Relaxed surfaces of Tl2HfF6 (P-3m1)

Miller indices refer to the conventional cell with roughly a = 6.0 Å, c = 4.8 Å. A slab's termination, or an adsorbate's site, needn't be the most stable one. Unless it was free, the lattice is the bulk crystal's, which may come from another functional.

A (10-10) slab (18 F, 3 Hf and 6 Tl atoms), relaxed in r2SCAN:
27
Lattice="4.8072 0 0 0 6.1011 0 0 0 29.0899" pbc="T T F"
F 3.738 0 7.592
Tl 3.198 3.051 7.739
F 1.151 1.519 8.494
F 1.151 4.582 8.494
Hf 0.057 0 9.205
F 3.708 1.437 10.043
F 3.708 4.665 10.043
F 1.105 0 10.937
Tl 1.515 3.051 11.083
Tl 3.205 0 12.735
F 3.708 3.051 12.865
F 1.126 1.615 13.716
F 1.126 4.487 13.716
Hf 0 3.051 14.545
F 3.681 1.615 15.374
F 3.681 4.487 15.374
F 1.099 3.051 16.225
Tl 1.602 0 16.355
Tl 3.292 3.051 18.007
F 3.702 0 18.153
F 1.1 1.437 19.047
F 1.1 4.665 19.047
Hf 4.75 0 19.885
F 3.657 1.519 20.596
F 3.657 4.582 20.596
Tl 1.609 3.051 21.351
F 1.069 0 21.498

A (10-11) slab (18 F, 3 Hf and 6 Tl atoms), relaxed in r2SCAN:
27
Lattice="6.1011 0 0 -3.0506 7.1433 0 0 0 24.8861" pbc="T T F"
F -1.546 6.886 7.613
F 1.546 6.886 7.613
F 0 1.997 8.617
Hf 0 0.03 8.846
Tl 3.051 2.408 9.016
Tl 0 5.131 9.003
F 3.051 5.157 9.211
F 1.421 0.106 10.314
F 4.68 0.106 10.314
F 1.453 3.05 11.076
F 4.648 3.05 11.076
F 0 5.206 12.06
Tl 3.051 5.644 12.342
Hf 0 3.235 12.443
Tl 3.051 0.827 12.544
F 0 1.264 12.826
F -1.453 3.421 13.81
F 1.453 3.421 13.81
F -1.421 6.365 14.572
F 1.421 6.365 14.572
F 3.051 1.314 15.675
Tl 0 1.339 15.883
Tl 3.051 4.062 15.87
Hf 0 6.44 16.04
F 0 4.473 16.269
F -1.505 6.728 17.273
F 1.505 6.728 17.273

A (11-22) slab (36 F, 6 Hf and 12 Tl atoms), relaxed in r2SCAN:
54
Lattice="7.7675 0 0 0 10.5675 0 0 0 27.981" pbc="T T F"
F 0.678 0.966 7.621
F 7.073 8.999 8.504
Tl 3.562 1.611 8.802
Hf 0.119 0.086 9.251
F 6 0.835 9.334
F 5.688 6.201 9.409
F 1.889 9.732 9.42
Tl 4.889 8.719 10.042
F 4.463 3.617 10.266
F 0.753 1.641 10.363
Tl 0.999 7.236 10.559
F 7.102 4.383 11.148
Hf 5.311 5.238 11.088
F 3.46 6.076 11.113
F 7.343 9.745 11.058
F 3.468 0.86 11.317
Tl 1.98 3.541 11.958
F 5.949 6.935 12.001
F 2.26 8.877 12.247
Tl 6.413 1.762 12.358
F 4.838 4.493 12.907
F 4.832 9.698 12.989
F 0.914 6.116 13.127
Hf 3.015 10.539 13.058
F 1.196 0.823 13.154
Tl 7.348 8.877 13.738
F 3.67 1.651 13.947
F 7.652 3.632 14.034
Tl 3.973 6.974 14.243
F 2.358 4.461 14.827
Hf 0.539 5.312 14.923
F 2.64 9.735 14.854
F 6.49 6.154 14.992
F 6.484 0.791 15.074
Tl 4.908 3.522 15.623
F 1.295 6.975 15.734
Tl 1.575 1.743 16.023
F 5.373 8.916 15.98
F 0.086 4.424 16.664
F 4.22 0.901 16.833
Hf 6.01 0.046 16.893
F 3.978 6.106 16.923
F 0.094 9.775 16.868
Tl 2.555 8.615 17.422
F 2.801 3.643 17.618
F 6.859 1.666 17.715
Tl 6.433 7.132 17.939
F 5.321 4.449 18.647
F 1.666 6.119 18.561
F 5.634 9.65 18.572
Hf 3.435 5.198 18.73
Tl 7.76 3.673 19.179
F 4.248 6.852 19.477
F 2.876 4.318 20.36

A (20-21) slab (30 F, 5 Hf and 10 Tl atoms), relaxed in r2SCAN:
45
Lattice="6.1011 0 0 -3.0506 10.9707 0 0 0 26.7971" pbc="T T F"
F -1.549 10.203 7.659
F 1.549 10.203 7.659
F 0 1.696 7.857
Tl 3.051 2.111 8.203
Hf 3.051 10.905 8.719
Tl 0 9.037 9.595
F 3.051 9.16 9.794
F 1.508 3.562 9.851
F 4.594 3.562 9.851
F 1.44 0.531 10.052
F 4.661 0.531 10.052
F 0 5.987 10.104
Tl 3.051 6.512 10.48
Hf 0 4.21 10.984
Tl 3.051 2.054 12.018
F 0 2.466 12.026
F -1.449 7.814 12.157
F 1.449 7.814 12.157
F 1.414 4.802 12.305
F 4.687 4.802 12.305
F 0 10.174 12.411
Tl 3.051 10.728 12.514
Hf 0 8.426 13.399
Tl 3.051 6.124 14.283
F 0 6.678 14.386
F 1.637 1.079 14.492
F 4.465 1.079 14.492
F -1.449 9.038 14.64
F 1.449 9.038 14.64
F 3.051 3.415 14.771
Tl 0 3.827 14.779
Hf 3.051 1.671 15.813
Tl 3.051 10.34 16.317
F 1.611 5.35 16.745
F 4.49 5.35 16.745
F 0 10.865 16.693
F 1.543 2.319 16.946
F 4.558 2.319 16.946
F 3.051 7.692 17.004
Tl 0 7.815 17.202
Hf 3.051 5.947 18.078
Tl 0 3.77 18.594
F 3.051 4.185 18.94
F -1.549 6.649 19.138
F 1.549 6.649 19.138

A (02-21) slab (30 F, 5 Hf and 10 Tl atoms), relaxed in r2SCAN:
45
Lattice="6.1011 0 0 3.0506 10.9707 0 0 0 28.2559" pbc="T T F"
F 3.051 10.5 7.646
F 1.5 1.238 9.476
F 4.601 1.238 9.476
Tl 3.051 3.349 9.501
Hf 3.051 10.898 9.525
Tl 6.101 7.563 9.561
F 6.101 4.048 9.728
F 4.42 9.438 9.936
F 7.783 9.438 9.936
F 4.688 5.725 11.48
F 7.514 5.725 11.48
F 6.101 0.146 11.584
Hf 6.101 4.313 11.686
Tl 3.051 0.511 11.823
F 1.481 2.959 11.898
F 4.62 2.959 11.898
Tl 3.051 8.006 11.998
F 6.101 8.275 12.13
F 6.101 4.431 13.704
F 4.651 9.797 13.954
F 7.552 9.797 13.954
Tl 6.101 1.21 14.078
Hf 6.101 8.426 14.128
Tl 3.051 4.671 14.178
F 4.651 7.055 14.302
F 7.552 7.055 14.302
F 3.051 1.45 14.552
F 6.101 8.577 16.126
Tl 3.051 8.846 16.258
F 1.569 2.922 16.358
F 4.532 2.922 16.358
Tl 6.101 5.37 16.433
Hf 3.051 1.568 16.57
F 3.051 5.735 16.671
F 1.638 0.156 16.776
F 4.463 0.156 16.776
F 4.42 7.414 18.32
F 7.783 7.414 18.32
F 3.051 1.833 18.528
Hf 3.051 5.954 18.731
Tl 6.101 9.289 18.694
Tl 6.101 2.532 18.755
F 1.55 4.643 18.78
F 4.551 4.643 18.78
F 3.051 6.352 20.61

A (01-11) slab (18 F, 3 Hf and 6 Tl atoms), relaxed in r2SCAN:
27
Lattice="6.1011 0 0 3.0506 7.1433 0 0 0 26.0063" pbc="T T F"
F 6.101 0.533 7.514
Tl 6.101 3.808 8.412
F 4.428 5.65 9.162
F 7.774 5.65 9.162
Hf 3.051 7.142 9.376
F 1.43 1.314 9.83
F 4.671 1.314 9.83
Tl 3.051 3.701 10.85
F 6.101 3.7 11.048
F 3.051 6.539 11.346
Tl 6.101 7.004 11.73
F 1.466 1.891 12.784
F 4.635 1.891 12.784
Hf 6.101 3.235 13.003
F 4.635 4.58 13.222
F 7.567 4.58 13.222
Tl 3.051 6.61 14.277
F 6.101 7.075 14.66
F 6.101 2.771 14.958
Tl 3.051 2.769 15.156
F 4.671 5.156 16.176
F 7.532 5.156 16.176
Hf 6.101 6.472 16.63
F 1.673 0.82 16.844
F 4.428 0.82 16.844
Tl 6.101 2.662 17.594
F 6.101 5.937 18.492

A (0001) slab (18 F, 3 Hf and 6 Tl atoms), relaxed in r2SCAN:
27
Lattice="6.1011 0 0 -3.0506 5.2837 0 0 0 27.8186" pbc="T T F"
Tl 3.051 1.761 7.925
F 0 1.65 8.024
F -1.621 4.459 8.024
F 1.621 4.459 8.024
Hf 0 0 9.113
F 1.47 0.849 10.23
F 4.631 0.849 10.23
F 3.051 3.586 10.23
Tl 0 3.522 10.647
Tl 3.051 1.761 12.378
F 0 1.665 12.792
F -1.609 4.451 12.792
F 1.609 4.451 12.792
Hf 0 0 13.909
F 1.442 0.832 15.027
F 4.659 0.832 15.027
F 3.051 3.619 15.027
Tl 0 3.522 15.441
Tl 3.051 1.761 17.171
F 0 1.697 17.588
F -1.58 4.435 17.588
F 1.58 4.435 17.588
Hf 0 0 18.705
F 1.429 0.825 19.794
F 4.672 0.825 19.794
F 3.051 3.634 19.794
Tl 0 3.522 19.893
